Relaxed surfaces of Zn18IrW17N36 (P1)

Miller indices refer to the conventional cell with roughly a = 8.7 Å, b = 8.7 Å, c = 10.8 Å, alpha = 90.0°, beta = 90.0°, gamma = 60.0°. A slab's termination, or an adsorbate's site, needn't be the most stable one. Unless it was free, the lattice is the bulk crystal's, which may come from another functional.

A (001) slab (1 Ir, 36 N, 17 W and 18 Zn atoms), relaxed in r2SCAN with the first 27 atoms held:
72
Lattice="8.7156 0 0 4.3316 7.5719 0 0 0 25.5286" pbc="T T F"
N 7.302 0.757 11.344
N 8.772 3.317 11.345
N 1.501 0.771 11.366
N 4.406 0.775 11.37
N 2.935 3.302 11.372
N 5.851 3.294 11.372
N 4.387 5.828 11.38
N 7.293 5.825 11.375
N 10.196 5.829 11.37
Zn 7.238 2.504 12.69
Zn 5.828 4.996 12.744
Zn 0.069 0.028 12.835
Zn 1.445 2.411 12.848
Zn 4.361 2.464 12.752
Zn 2.93 5 12.755
Zn 8.745 4.977 12.765
Zn 7.291 7.523 12.799
Zn 10.206 7.522 12.77
N 8.537 1.765 13.972
N 5.806 1.607 14.191
N 2.967 1.659 14.16
N 4.401 4.147 14.176
N 7.281 4.198 14.182
N 10.216 4.174 14.161
N 5.851 6.619 14.214
N 8.741 6.676 14.188
N 11.68 6.685 14.173
Zn 1.195 0.727 6.822
Zn 5.764 5.72 7.302
Zn 8.058 2.055 7.399
Zn 4.536 3.389 7.352
Zn 11.486 5.076 7.541
Zn 7.75 7.306 7.456
N 4.382 0.771 8.827
N 2.977 3.312 8.843
N 5.838 3.29 8.842
N 7.262 5.817 8.848
N 10.209 5.814 8.826
N 1.497 0.777 8.886
N 7.318 0.804 8.862
N 8.73 3.279 8.86
N 4.395 5.811 8.852
W 5.845 1.599 10.026
W 7.3 4.144 10.038
W 10.193 4.132 10.041
W 11.651 6.691 10.046
W 2.948 1.625 10.056
W 8.762 1.617 10.093
W 4.402 4.143 10.106
W 5.832 6.672 10.096
W 8.753 6.653 10.057
Ir 1.483 0.782 15.398
W 7.285 0.816 15.446
W 8.709 3.333 15.397
W 4.387 0.804 15.513
W 2.972 3.34 15.491
W 5.832 3.314 15.535
W 7.271 5.843 15.518
W 10.212 5.84 15.462
W 4.392 5.825 15.559
N 8.744 1.671 16.608
N 5.851 1.597 16.706
N 2.897 1.656 16.696
N 10.149 4.115 16.688
N 4.369 4.158 16.657
N 7.331 4.159 16.693
N 5.822 6.681 16.687
N 11.631 6.72 16.694
N 8.769 6.653 16.751
Zn 1.439 2.387 17.869
Zn 8.684 4.954 17.946
Zn 10.285 7.549 17.9

A (001) slab (1 Ir, 36 N, 17 W and 18 Zn atoms), relaxed in r2SCAN with the first 36 atoms held:
72
Lattice="8.7156 0 0 4.3316 7.5719 0 0 0 24.252" pbc="T T F"
W 2.946 1.62 10.088
W 5.855 1.613 10.079
W 8.761 1.618 10.083
W 4.388 4.142 10.094
W 7.305 4.143 10.081
W 10.206 4.143 10.079
W 5.835 6.665 10.089
W 8.743 6.667 10.089
W 11.648 6.665 10.082
N 1.501 0.771 11.378
N 4.406 0.775 11.383
N 7.302 0.757 11.357
N 2.935 3.302 11.384
N 5.851 3.294 11.385
N 8.772 3.317 11.357
N 4.387 5.828 11.393
N 7.293 5.825 11.388
N 10.196 5.829 11.382
Zn 7.238 2.504 12.702
Zn 0.069 0.028 12.848
Zn 4.361 2.464 12.765
Zn 2.93 5 12.768
Zn 5.828 4.996 12.757
Zn 8.745 4.977 12.777
Zn 7.291 7.523 12.812
Zn 10.206 7.522 12.782
Zn 1.445 2.411 12.86
N 8.537 1.765 13.985
N 5.806 1.607 14.204
N 2.967 1.659 14.173
N 4.401 4.147 14.189
N 7.281 4.198 14.195
N 10.216 4.174 14.173
N 5.851 6.619 14.227
N 8.741 6.676 14.201
N 11.68 6.685 14.186
Zn 1.487 0.782 6.942
Zn 4.409 0.766 6.941
Zn 7.311 0.778 6.931
Zn 2.938 3.303 6.94
Zn 5.852 3.295 6.944
Zn 8.751 3.294 6.93
Zn 4.378 5.822 6.944
Zn 7.302 5.82 6.943
Zn 10.192 5.826 6.937
N 1.499 0.774 8.907
N 4.4 0.775 8.903
N 7.311 0.774 8.892
N 2.946 3.299 8.903
N 5.846 3.302 8.907
N 8.756 3.3 8.891
N 4.389 5.82 8.907
N 7.291 5.826 8.905
N 10.196 5.827 8.901
Ir 1.483 0.799 15.403
W 7.296 0.817 15.505
W 2.923 3.336 15.547
W 8.724 3.328 15.489
W 10.21 5.834 15.55
W 4.382 0.791 15.581
W 5.844 3.307 15.551
W 4.366 5.848 15.571
W 7.293 5.851 15.598
N 5.833 1.628 16.635
N 2.968 1.677 16.629
N 8.716 1.669 16.551
N 4.41 4.154 16.64
N 7.285 4.174 16.636
N 10.173 4.16 16.606
N 8.744 6.697 16.638
N 11.631 6.722 16.615
N 5.817 6.643 16.66
